Relaxed structures: Cu6Sn5 with In on 5 of 10 Sn sites

The cell and atoms relaxed within their starting symmetry. The learned potential PET-MAD chose the sites of any additives.

The crystal (Cu12In5Sn5), relaxed in r2SCAN:
22
Lattice="6.5672 0.0019 0.01 2.5804 6.0296 0.0066 1.264 0.828 9.6641" pbc="T T T"
Cu 6.563 0.013 0.016
In 4.943 4.663 0.292
Cu 1.899 1.292 1.039
Sn 8.003 3.939 1.405
Cu 3.792 2.736 1.968
In 6.08 1.458 2.438
Cu 3.521 5.294 2.422
Cu 5.769 4.058 2.868
Sn 3.001 0.651 3.455
Cu 7.858 5.223 3.787
In 3.56 3.725 4.557
Cu 9.778 6.444 4.852
In 6.853 3.144 5.125
Cu 2.555 1.639 5.886
Sn 7.399 6.192 6.22
Cu 4.639 2.797 6.818
Cu 6.886 1.558 7.238
In 4.348 5.41 7.262
Cu 6.615 4.113 7.726
Sn 2.403 2.918 8.273
Cu 8.52 5.574 8.636
Sn 5.482 2.198 9.381
